Relaxed structures: ScAgSSe

In ScAgSSe, every Ag atom was replaced by Li or Na. Each began in the structure of ScAgSSe, and the atoms and the lattice relaxed within its symmetry.

ScAgSSe (R3m), relaxed in r2SCAN (VASP):
{"group": "R3m", "cell": {"a": 3.858, "c": 20.849}, "sites": [["Ag", "3a", 0, 0, 0.0008], ["S", "3a", 0, 0, 0.1172], ["Sc", "3a", 0, 0, 0.8451], ["Se", "3a", 0, 0, 0.5899]]}

ScAgSSe (R3m), relaxed in optB88-vdW (VASP):
{"group": "R3m", "cell": {"a": 3.856, "c": 20.944}, "sites": [["Ag", "3a", 0, 0, 0.001], ["S", "3a", 0, 0, 0.1174], ["Sc", "3a", 0, 0, 0.8449], ["Se", "3a", 0, 0, 0.5895]]}

ScAgSSe (R3m), relaxed in GAM (VASP):
{"group": "R3m", "cell": {"a": 3.935, "c": 21.378}, "sites": [["Ag", "3a", 0, 0, 0.9973], ["S", "3a", 0, 0, 0.8805], ["Sc", "3a", 0, 0, 0.1563], ["Se", "3a", 0, 0, 0.4129]]}

ScAgSSe (R3m), relaxed in LAK (VASP):
{"group": "R3m", "cell": {"a": 3.906, "c": 21.303}, "sites": [["Ag", "3a", 0, 0, 0.9981], ["S", "3a", 0, 0, 0.8816], ["Sc", "3a", 0, 0, 0.1552], ["Se", "3a", 0, 0, 0.4121]]}

ScLiSSe (R3m), relaxed in r2SCAN (VASP):
{"group": "R3m", "cell": {"a": 3.813, "c": 20.266}, "sites": [["Li", "3a", 0, 0, 0.9977], ["S", "3a", 0, 0, 0.115], ["Sc", "3a", 0, 0, 0.8451], ["Se", "3a", 0, 0, 0.595]]}

ScLiSSe (R3m), relaxed in optB88-vdW (VASP):
{"group": "R3m", "cell": {"a": 3.809, "c": 20.285}, "sites": [["Li", "3a", 0, 0, 0.0019], ["S", "3a", 0, 0, 0.8852], ["Sc", "3a", 0, 0, 0.1551], ["Se", "3a", 0, 0, 0.4049]]}

ScLiSSe (R3m), relaxed in GAM (VASP):
{"group": "R3m", "cell": {"a": 3.868, "c": 20.433}, "sites": [["Li", "3a", 0, 0, 0.0012], ["S", "3a", 0, 0, 0.8839], ["Sc", "3a", 0, 0, 0.1563], ["Se", "3a", 0, 0, 0.4057]]}

ScLiSSe (R3m), relaxed in LAK (VASP):
{"group": "R3m", "cell": {"a": 3.852, "c": 20.326}, "sites": [["Li", "3a", 0, 0, 0.0019], ["S", "3a", 0, 0, 0.8849], ["Sc", "3a", 0, 0, 0.1552], ["Se", "3a", 0, 0, 0.405]]}

ScNaSSe (R3m), unstable to distortion according to a learned potential, relaxed in optB88-vdW (VASP):
{"group": "R3m", "cell": {"a": 3.865, "c": 22.187}, "sites": [["Na", "3a", 0, 0, 0.9989], ["S", "3a", 0, 0, 0.8791], ["Sc", "3a", 0, 0, 0.1549], ["Se", "3a", 0, 0, 0.4142]]}

ScNaSSe (R3m), unstable to distortion according to a learned potential, relaxed in GAM (VASP):
{"group": "R3m", "cell": {"a": 3.929, "c": 22.333}, "sites": [["Na", "3a", 0, 0, 0.0013], ["S", "3a", 0, 0, 0.1221], ["Sc", "3a", 0, 0, 0.8442], ["Se", "3a", 0, 0, 0.5853]]}

ScNaSSe (R3m), held on the lattice of ScAgSSe, relaxed in r2SCAN (VASP):
{"group": "R3m", "cell": {"a": 3.858, "c": 20.846}, "sites": [["Na", "3a", 0, 0, 0.9998], ["S", "3a", 0, 0, 0.1203], ["Sc", "3a", 0, 0, 0.8449], ["Se", "3a", 0, 0, 0.5879]]}

ScNaSSe (R3m), held on the lattice of ScAgSSe, relaxed in optB88-vdW (VASP):
{"group": "R3m", "cell": {"a": 3.856, "c": 20.945}, "sites": [["Na", "3a", 0, 0, 0.0002], ["S", "3a", 0, 0, 0.1203], ["Sc", "3a", 0, 0, 0.8446], ["Se", "3a", 0, 0, 0.5878]]}

ScNaSSe (R3m), held on the lattice of ScAgSSe, relaxed in GAM (VASP):
{"group": "R3m", "cell": {"a": 3.935, "c": 21.382}, "sites": [["Na", "3a", 0, 0, 0.9992], ["S", "3a", 0, 0, 0.8783], ["Sc", "3a", 0, 0, 0.1563], ["Se", "3a", 0, 0, 0.4134]]}
